Relaxed surfaces of KTh3As6Y4Te2 (R-3m)

Miller indices refer to the conventional cell with roughly a = 4.2 Å, c = 86.2 Å. A slab's termination, or an adsorbate's site, needn't be the most stable one. Unless it was free, the lattice is the bulk crystal's, which may come from another functional.

A (0001) slab with K2Te4Y2 beyond the crystal's formula (As12K4Te8Th6Y10), relaxed in r2SCAN:
40
Lattice="4.2327 0 0 0 7.3313 0 0 0 53.0308" pbc="T T F"
Y 0 0.161 8.385
Te 2.116 5.72 9.146
Te 0 2.493 9.782
K 2.116 1.191 12.093
K 0 4.929 12.057
Te 2.116 3.675 14.507
Te 0 7.326 14.525
Y 0 2.45 16.333
Y 2.116 6.107 16.346
As 2.116 1.226 17.982
As 0 4.887 17.989
Y 0 0.003 19.608
Y 2.116 3.665 19.609
As 0 2.444 21.282
As 2.116 6.111 21.28
Th 2.116 1.223 23.039
Th 0 4.889 23.038
As 0 0 24.763
As 2.116 3.666 24.763
Th 0 2.444 26.515
Th 2.116 6.109 26.516
As 2.116 1.222 28.267
As 0 4.887 28.268
Th 2.116 3.664 29.993
Th 0 7.33 29.992
As 2.116 6.109 31.749
As 0 2.442 31.75
Y 2.116 1.219 33.423
Y 0 4.888 33.421
As 2.116 3.666 35.042
As 0 7.328 35.048
Y 0 2.446 36.685
Y 2.116 6.103 36.698
Te 2.116 1.227 38.506
Te 0 4.879 38.524
K 0 0.031 40.937
K 2.116 3.624 40.974
Te 2.116 6.06 43.249
Te 0 2.833 43.885
Y 2.116 1.061 44.646

A (0001) slab with K2Te4 beyond the crystal's formula (As12K4Te8Th6Y8), relaxed in r2SCAN:
38
Lattice="4.2327 0 0 0 7.3313 0 0 0 49.386" pbc="T T F"
Te 0 2.57 7.618
Te 0 7.233 7.649
K 2.116 1.232 10.167
K 0 4.89 10.25
Te 0 2.438 12.698
Te 2.116 6.11 12.688
Y 2.116 3.663 14.504
Y 0 7.33 14.506
As 2.116 1.218 16.165
As 0 4.886 16.166
Y 0 2.442 17.78
Y 2.116 6.107 17.779
As 2.116 3.663 19.46
As 0 7.33 19.461
Th 2.116 1.22 21.217
Th 0 4.885 21.217
As 0 2.443 22.941
As 2.116 6.109 22.941
Th 0 0 24.693
Th 2.116 3.666 24.693
As 2.116 1.222 26.445
As 0 4.888 26.445
Th 0 2.446 28.169
Th 2.116 6.111 28.169
As 0 0.002 29.925
As 2.116 3.668 29.926
Y 2.116 1.224 31.607
Y 0 4.889 31.606
As 0 2.445 33.22
As 2.116 6.113 33.221
Y 0 0.001 34.88
Y 2.116 3.669 34.882
Te 2.116 1.221 36.698
Te 0 4.893 36.688
K 0 2.441 39.136
K 2.116 6.099 39.219
Te 0 0.098 41.737
Te 0 4.761 41.768

A (0001) slab with K beyond the crystal's formula (As6K2Te2Th3Y4), relaxed in r2SCAN:
17
Lattice="4.2327 0 0 -2.1164 3.6657 0 0 0 44.503" pbc="T T F"
K 0 0 8.003
Te 0 2.444 10.273
Y 2.116 1.222 12.151
As 0 0 13.733
Y 0 2.444 15.383
As 2.116 1.222 17.026
Th 0 0 18.777
As 0 2.444 20.504
Th 2.116 1.222 22.252
As 0 0 23.999
Th 0 2.444 25.726
As 2.116 1.222 27.477
Y 0 0 29.12
As 0 2.444 30.77
Y 2.116 1.222 32.352
Te 0 0 34.23
K 0 2.444 36.5

A (0001) slab with As6Te2Th3Y4 beyond the crystal's formula (As12KTe4Th6Y8), relaxed in r2SCAN:
31
Lattice="4.2327 0 0 -2.1164 3.6657 0 0 0 68.5031" pbc="T T F"
Te 0 0 7.81
Y 0 2.444 9.518
As 2.116 1.222 11.319
Y 0 0 12.823
As 0 2.444 14.606
Th 2.116 1.222 16.328
As 0 0 18.058
Th 0 2.444 19.82
As 2.116 1.222 21.57
Th 0 0 23.291
As 0 2.444 25.048
Y 2.116 1.222 26.721
As 0 0 28.342
Y 0 2.444 29.988
Te 2.116 1.222 31.811
K 0 0 34.252
Te 0 2.444 36.692
Y 2.116 1.222 38.515
As 0 0 40.161
Y 0 2.444 41.783
As 2.116 1.222 43.456
Th 0 0 45.212
As 0 2.444 46.933
Th 2.116 1.222 48.683
As 0 0 50.445
Th 0 2.444 52.175
As 2.116 1.222 53.897
Y 0 0 55.68
As 0 2.444 57.184
Y 2.116 1.222 58.985
Te 0 0 60.693
